Relaxed crystal structures

NpCu2Si2 (I4/mmm), no spin, relaxed in r2SCAN:
{"group": "I4/mmm", "cell": {"a": 3.848, "c": 10.255}, "sites": [["Np", "2a", 0, 0, 0], ["Cu", "4d", 0, 0.5, 0.25], ["Si", "4e", 0, 0, 0.3852]]}

NpMn2Si2 (I4/mmm), relaxed in r2SCAN:
{"group": "I4/mmm", "cell": {"a": 4.029, "c": 10.446}, "sites": [["Np", "2a", 0, 0, 0], ["Mn", "4d", 0, 0.5, 0.25], ["Si", "4e", 0, 0, 0.3867]]}

Th2NpSi2 (P4/mbm), relaxed in r2SCAN:
{"group": "P4/mbm", "cell": {"a": 7.729, "c": 4.23}, "sites": [["Np", "2a", 0, 0, 0], ["Th", "4h", 0.1817, 0.6817, 0.5], ["Si", "4g", 0.3875, 0.8875, 0]]}

NpFe2Si2 (I4/mmm), relaxed in r2SCAN:
{"group": "I4/mmm", "cell": {"a": 4.006, "c": 9.79}, "sites": [["Np", "2a", 0, 0, 0], ["Fe", "4d", 0, 0.5, 0.25], ["Si", "4e", 0, 0, 0.3745]]}

NpTc2Si2 (I4/mmm), relaxed in r2SCAN:
{"group": "I4/mmm", "cell": {"a": 4.21, "c": 9.723}, "sites": [["Np", "2a", 0, 0, 0], ["Tc", "4d", 0, 0.5, 0.25], ["Si", "4e", 0, 0, 0.3713]]}

NpCm2Si2 (P4/mbm), relaxed in r2SCAN:
{"group": "P4/mbm", "cell": {"a": 7.663, "c": 4.147}, "sites": [["Np", "2a", 0, 0, 0], ["Cm", "4h", 0.1762, 0.6762, 0.5], ["Si", "4g", 0.3869, 0.8869, 0]]}

YBe2Si2 (C2/m), no spin, relaxed in r2SCAN:
{"group": "C2/m", "cell": {"a": 10.454, "b": 3.869, "c": 3.885, "beta": 110.4}, "sites": [["Y", "2a", 0, 0, 0], ["Be", "4i", 0.2507, 0, 0.7767], ["Si", "4i", 0.3765, 0, 0.3912]]}
